Relaxed surfaces of Ta10GeGa5C2 (Amm2)

Miller indices refer to the conventional cell with roughly a = 5.3 Å, b = 13.3 Å, c = 7.7 Å. A slab's termination, or an adsorbate's site, needn't be the most stable one. Unless it was free, the lattice is the bulk crystal's, which may come from another functional.

A (011) slab (4 C, 10 Ga, 2 Ge and 20 Ta atoms), relaxed in r2SCAN with the first 12 atoms held:
36
Lattice="5.3436 0 0 0 7.6572 0 0 0 26.9373" pbc="T T F"
Ta 0 2.932 11.706
Ta 2.672 4.722 11.699
Ta 1.338 7.649 12.356
Ta 4.006 7.649 12.356
Ga 2.672 2.264 12.843
Ge 0 5.39 12.855
Ga 0 1.555 14.082
Ga 2.672 6.105 14.094
Ta 1.338 3.829 14.562
Ta 4.006 3.829 14.562
Ta 2.672 0.895 15.224
Ta 0 6.767 15.24
Ga 2.672 2.296 7.364
Ga 0 5.355 7.363
Ta 1.336 7.654 7.945
Ta 4.008 7.654 7.945
Ta 0 2.908 8.64
Ta 2.672 4.747 8.637
Ga 0 0.708 10.143
Ta 2.672 2.041 10.145
C 1.336 3.827 10.139
C 4.008 3.827 10.139
Ta 0 5.615 10.15
Ga 2.672 6.952 10.139
C 1.337 0.001 16.793
C 4.007 0.001 16.793
Ta 0 1.789 16.773
Ga 2.672 3.124 16.777
Ga 0 4.536 16.791
Ta 2.672 5.877 16.774
Ta 2.672 0.912 18.304
Ta 0 6.756 18.313
Ta 1.341 3.794 18.979
Ta 4.002 3.794 18.979
Ge 0 1.536 19.534
Ga 2.672 6.082 19.55

A (010) slab (4 C, 10 Ga, 2 Ge and 20 Ta atoms), relaxed in r2SCAN:
36
Lattice="5.3436 0 0 0 7.6586 0 0 0 26.9329" pbc="T T F"
Ga 0 2.287 7.373
Ga 2.672 5.357 7.355
Ta 1.34 7.646 7.964
Ta 4.004 7.646 7.964
Ta 2.672 2.903 8.637
Ta 0 4.753 8.648
Ga 2.672 0.725 10.149
C 1.337 3.833 10.141
C 4.006 3.833 10.141
Ge 0 6.963 10.144
Ta 0 2.058 10.152
Ta 2.672 5.618 10.15
Ta 2.672 2.936 11.7
Ta 0 4.73 11.707
Ta 1.337 7.652 12.35
Ta 4.007 7.652 12.35
Ga 0 2.269 12.846
Ga 2.672 5.383 12.855
Ga 2.672 1.554 14.078
Ga 0 6.099 14.087
Ta 1.337 3.823 14.583
Ta 4.007 3.823 14.583
Ta 0 0.9 15.226
Ta 2.672 6.765 15.233
C 1.337 0.004 16.792
C 4.006 0.004 16.792
Ta 2.672 1.789 16.783
Ge 0 3.133 16.789
Ga 2.672 4.554 16.784
Ta 0 5.887 16.781
Ta 0 0.924 18.285
Ta 2.672 6.732 18.296
Ta 1.34 3.817 18.969
Ta 4.004 3.817 18.969
Ga 2.672 1.528 19.578
Ga 0 6.116 19.56

A (101) slab (10 C, 25 Ga, 5 Ge and 50 Ta atoms), relaxed in r2SCAN with the first 24 atoms held:
90
Lattice="9.3385 0 0 0 13.2618 0 0 0 25.0375" pbc="T T F"
Ta 5.408 5.078 10.901
Ta 5.408 8.184 10.901
Ge 0.577 6.631 11.014
Ga 4.074 0 11.832
Ta 8.599 1.554 11.933
Ta 8.599 11.708 11.933
Ga 3.397 3.93 12.304
Ga 3.397 9.332 12.304
Ta 3.201 6.631 12.441
C 0.762 0 12.514
Ta 5.438 2.206 12.507
Ta 0.771 4.425 12.51
C 5.431 6.631 12.514
Ta 0.771 8.836 12.51
Ta 5.438 11.056 12.507
Ta 7.657 6.631 12.59
Ga 7.477 3.935 12.716
Ga 7.477 9.327 12.716
Ta 2.267 1.553 13.093
Ta 2.267 11.709 13.093
Ge 6.775 0 13.205
Ga 0.933 6.631 14.023
Ta 5.459 5.077 14.124
Ta 5.459 8.185 14.124
Ga 1.047 0 7.471
Ga 0.178 4.011 7.625
Ga 0.178 9.25 7.625
C 7.147 0 7.959
Ta 5.701 1.536 7.986
Ta 5.701 11.726 7.986
Ga 4.319 3.931 8.051
Ta 6.922 4.371 8.107
C 2.335 6.631 8.149
Ta 6.922 8.891 8.107
Ga 4.319 9.331 8.051
Ta 2.125 2.331 8.187
Ta 2.125 10.931 8.187
Ge 3.517 0 8.314
Ta 0.326 6.631 8.279
Ta 4.465 6.631 8.386
Ta 8.552 1.551 8.793
Ta 8.552 11.71 8.793
Ga 7.127 6.631 9.444
Ta 2.397 5.023 9.705
Ta 2.397 8.239 9.705
Ta 3.912 2.173 10.224
Ga 6.581 2.722 10.199
Ta 8.583 4.438 10.236
Ta 8.583 8.824 10.236
Ga 6.581 10.539 10.199
Ta 3.912 11.089 10.224
Ta 6.343 0 10.316
C 8.556 0 10.324
Ta 1.504 0 10.421
C 3.862 6.631 10.353
Ga 1.283 2.686 10.605
Ga 1.283 10.576 10.605
Ga 0.257 2.699 14.434
Ga 0.257 10.563 14.434
Ta 0.008 0 14.606
C 2.321 0 14.692
Ta 4.543 0 14.731
C 7.009 6.631 14.677
Ta 6.962 2.186 14.803
Ga 4.287 2.718 14.815
Ta 2.306 4.459 14.766
Ta 2.306 8.803 14.766
Ga 4.287 10.543 14.815
Ta 6.962 11.076 14.803
Ta 8.48 5.028 15.327
Ta 8.48 8.234 15.327
Ge 3.751 6.631 15.616
Ta 2.316 1.541 16.224
Ta 2.316 11.721 16.224
Ga 7.264 0 16.585
Ta 6.418 6.631 16.645
Ta 1.192 6.631 16.751
Ta 8.726 2.307 16.852
Ta 3.938 4.362 16.91
C 8.527 6.631 16.903
Ta 3.938 8.9 16.91
Ta 8.726 10.955 16.852
Ga 6.548 3.931 16.975
Ga 6.548 9.331 16.975
C 3.723 0 17.071
Ta 5.143 1.556 17.055
Ta 5.143 11.705 17.055
Ga 1.333 3.996 17.356
Ga 1.333 9.266 17.356
Ge 0.419 0 17.48

A (111) slab (6 C, 15 Ga, 3 Ge and 30 Ta atoms), relaxed in r2SCAN with the first 20 atoms held:
54
Lattice="7.6572 0 0 -3.8272 8.517 0 0 0 26.7889" pbc="T T F"
Ta 4.725 5.629 11.017
Ge 1.563 2.108 11.611
Ta 0.002 4.276 11.64
Ga -0.712 6.835 11.989
Ta 2.035 6.838 11.991
Ta 3.822 0.88 12.34
Ga 5.385 3.063 12.381
C 3.832 6.005 13.035
Ta -2.932 8.048 12.966
Ta 2.94 3.964 13.107
Ga 6.094 0.422 13.684
Ta 0.002 2.597 13.724
Ta -2.031 5.167 14.076
Ga 0.716 5.163 14.072
Ta -0.005 7.723 14.417
Ga 2.278 1.396 14.469
C 3.832 4.328 15.116
Ta 2.935 6.377 15.051
Ta 4.725 2.276 15.178
Ge -2.264 7.272 15.772
Ge 1.506 5.321 7.473
Ta 0.31 7.659 7.518
Ga 3.071 1.583 7.706
Ta 3.749 4.263 8.101
Ta 5.787 1.467 8.2
Ga -2.261 6.389 8.155
C 0.033 0.844 8.738
Ta 0.95 2.796 9.022
Ta 2.955 7.317 9.031
Ga -1.538 3.827 9.358
Ta 0.008 5.987 9.541
Ta 1.761 0.024 9.849
Ga 0.686 8.482 9.995
Ta 3.814 2.593 10.203
Ga 2.3 4.788 10.291
Ta 6.727 1.227 10.946
C 3.843 7.733 10.954
Ta 0.019 0.93 15.845
Ga -0.701 3.525 16.121
Ta 2.049 3.543 16.129
Ga 1.536 8.293 16.435
Ta 0.106 6.04 16.591
C 3.822 2.611 17.089
Ta 4.759 4.76 17.109
Ta 2.882 0.556 17.311
Ta 3.665 7.656 17.857
Ta 5.665 1.859 18.013
Ga 2.331 5.421 18.383
Ga 0.663 1.712 18.467
Ta -0.13 4.295 18.598
Ga -1.625 6.586 18.728
Ta 3 2.857 18.908
Ta 0.814 7.659 18.981
C 4.105 1.088 19.279

A (001) slab (6 C, 15 Ga, 3 Ge and 30 Ta atoms), relaxed in r2SCAN with the first 20 atoms held:
54
Lattice="5.3436 0 0 0 13.2618 0 0 0 26.1283" pbc="T T F"
Ta 2.672 0 11.02
Ta 0 6.631 11.279
Ga 0 3.935 11.499
Ga 0 9.327 11.499
Ta 2.672 5.078 12.158
Ta 2.672 8.184 12.158
Ge 0 0 12.355
Ta 1.338 2.206 13.052
Ta 4.006 2.206 13.052
C 1.336 6.631 13.062
C 4.008 6.631 13.062
Ta 1.338 11.056 13.052
Ta 4.006 11.056 13.052
Ga 2.672 0 13.785
Ta 0 5.077 13.96
Ta 0 8.185 13.96
Ga 2.672 3.93 14.61
Ga 2.672 9.332 14.61
Ta 2.672 6.631 14.849
Ta 0 0 15.109
Ga 0 2.603 7.535
Ga 0 10.659 7.535
Ta 0 0 7.705
Ta 2.672 1.594 8.409
Ta 2.672 11.668 8.409
Ge 0 6.631 8.533
Ta 1.322 4.342 9.173
Ta 4.021 4.342 9.173
Ta 1.322 8.92 9.173
Ta 4.021 8.92 9.173
C 1.36 0 9.262
C 3.983 0 9.262
Ga 2.672 6.631 9.729
Ta 0 1.558 10.186
Ta 0 11.704 10.186
Ga 2.672 2.714 10.795
Ga 2.672 10.548 10.795
Ga 0 2.703 15.311
Ga 0 10.559 15.311
Ta 2.672 1.561 15.928
Ta 2.672 11.7 15.928
Ge 0 6.631 16.472
C 1.313 0 16.856
C 4.031 0 16.856
Ta 1.353 4.336 16.922
Ta 3.991 4.336 16.922
Ta 1.353 8.926 16.922
Ta 3.991 8.926 16.922
Ta 0 1.601 17.705
Ga 2.672 6.631 17.685
Ta 0 11.661 17.705
Ta 2.672 0 18.412
Ga 2.672 2.606 18.569
Ga 2.672 10.656 18.569

A (031) slab (6 C, 15 Ga, 3 Ge and 30 Ta atoms), relaxed in r2SCAN with the first 20 atoms held:
54
Lattice="5.3436 0 0 0 13.2642 0 0 0 26.1488" pbc="T T F"
Ta 0 0.004 11.042
Ta 2.672 6.629 11.279
Ga 2.672 3.946 11.523
Ga 2.672 9.327 11.51
Ta 0 5.092 12.184
Ta 0 8.191 12.179
Ga 2.672 13.257 12.36
Ta 1.338 2.208 13.066
Ta 4.006 2.208 13.066
C 1.336 6.636 13.075
C 4.008 6.636 13.075
Ta 1.338 11.046 13.075
Ta 4.006 11.046 13.075
Ga 0 -0.001 13.788
Ta 2.672 5.077 13.969
Ta 2.672 8.184 13.969
Ga 0 3.935 14.629
Ge 0 9.34 14.636
Ta 0 6.637 14.87
Ta 2.672 13.262 15.107
Ga 2.672 2.605 7.549
Ga 2.672 10.666 7.544
Ta 2.672 0.002 7.725
Ta 0 1.583 8.444
Ta 0 11.671 8.426
Ga 2.672 6.626 8.462
Ta 1.358 4.324 9.208
Ta 3.986 4.324 9.208
Ta 1.357 8.935 9.193
Ta 3.987 8.935 9.193
C 1.314 13.26 9.288
C 4.03 13.26 9.288
Ga 0 6.631 9.714
Ta 2.672 1.563 10.209
Ta 2.672 11.704 10.203
Ge 0 2.717 10.822
Ga 0 10.559 10.815
Ga 2.672 2.708 15.32
Ga 2.672 10.577 15.333
Ta 0 1.56 15.943
Ta 0 11.709 15.945
Ga 2.672 6.63 16.486
C 1.359 0.002 16.865
C 3.985 0.002 16.865
Ta 1.321 8.945 16.936
Ta 4.023 8.945 16.936
Ta 1.32 4.321 16.951
Ta 4.024 4.321 16.951
Ta 2.672 1.595 17.706
Ga 0 6.637 17.673
Ta 2.672 11.68 17.723
Ta 0 0.006 18.425
Ge 0 2.593 18.548
Ga 0 10.662 18.593

A (013) slab (10 C, 25 Ga, 5 Ge and 50 Ta atoms), relaxed in r2SCAN with the first 38 atoms held:
90
Lattice="5.3436 0 0 0 20.2579 0 0 0 29.002" pbc="T T F"
C 1.336 13.023 12.001
C 4.008 13.023 12.001
Ga 0 2.352 12.464
Ge 0 6.378 12.56
Ta 0 14.719 12.589
Ta 1.338 8.676 12.828
Ta 4.006 8.676 12.828
Ta 0 19.922 12.757
Ga 2.672 15.968 13.01
Ta 0 11.667 13.177
Ta 2.672 1.355 13.327
Ga 0 17.316 13.483
Ta 1.338 4.344 13.662
Ta 4.006 4.344 13.662
Ta 2.672 13.361 13.756
Ta 2.672 18.563 13.914
Ga 2.672 6.649 13.964
Ga 2.672 10.664 14.031
C 1.336 0.001 14.508
C 4.008 0.001 14.508
Ga 0 9.587 14.971
Ta 0 1.696 15.096
Ge 0 13.614 15.067
Ta 0 6.899 15.264
Ta 1.338 15.911 15.335
Ta 4.006 15.911 15.335
Ga 2.672 2.946 15.517
Ta 0 18.902 15.683
Ta 2.672 8.59 15.834
Ga 0 4.293 15.99
Ta 1.338 11.579 16.168
Ta 4.006 11.579 16.168
Ta 2.672 0.338 16.263
Ta 2.672 5.54 16.421
Ga 2.672 13.884 16.471
Ga 2.672 17.899 16.538
C 1.336 7.236 17.015
C 4.008 7.236 17.015
Ga 0 8.134 7.358
Ta 0 5.571 7.999
Ga 0 2.963 8.318
Ta 2.672 7.225 8.407
Ta 1.337 10.14 8.679
Ta 4.007 10.14 8.679
Ga 2.672 12.498 8.878
Ta 2.672 4.112 8.987
C 1.358 5.831 9.542
C 3.985 5.831 9.542
Ga 0 15.291 9.851
Ta 0 7.533 10.143
Ge 0 19.411 10.054
Ta 1.322 1.528 10.243
Ta 4.022 1.528 10.243
Ta 0 12.635 10.278
Ga 2.672 8.77 10.526
Ta 0 4.46 10.723
Ta 2.672 14.391 10.867
Ga 0 10.103 10.99
Ta 1.321 17.273 11.116
Ta 4.022 17.273 11.116
Ga 2.672 19.633 11.225
Ta 2.672 6.144 11.274
Ta 2.672 11.341 11.418
Ga 2.672 3.426 11.537
Ga 0 16.817 17.462
Ta 0 8.918 17.587
Ta 0 14.111 17.75
Ge 0 0.637 17.87
Ta 1.356 2.982 17.872
Ta 3.987 2.982 17.872
Ga 2.672 10.159 18.014
Ta 0 5.878 18.168
Ta 2.672 15.8 18.286
Ga 0 11.488 18.477
Ta 2.672 7.612 18.742
Ta 1.354 18.717 18.75
Ta 3.989 18.717 18.75
Ta 2.672 12.727 18.864
Ga 2.672 0.861 19.048
Ga 2.672 4.94 19.136
C 1.314 14.426 19.473
C 4.03 14.426 19.473
Ta 0 16.15 20.018
Ge 0 7.783 20.108
Ta 1.338 10.096 20.316
Ta 4.006 10.096 20.316
Ta 0 13.023 20.604
Ga 2.672 17.289 20.682
Ta 2.672 14.679 21.013
Ga 2.672 12.103 21.639
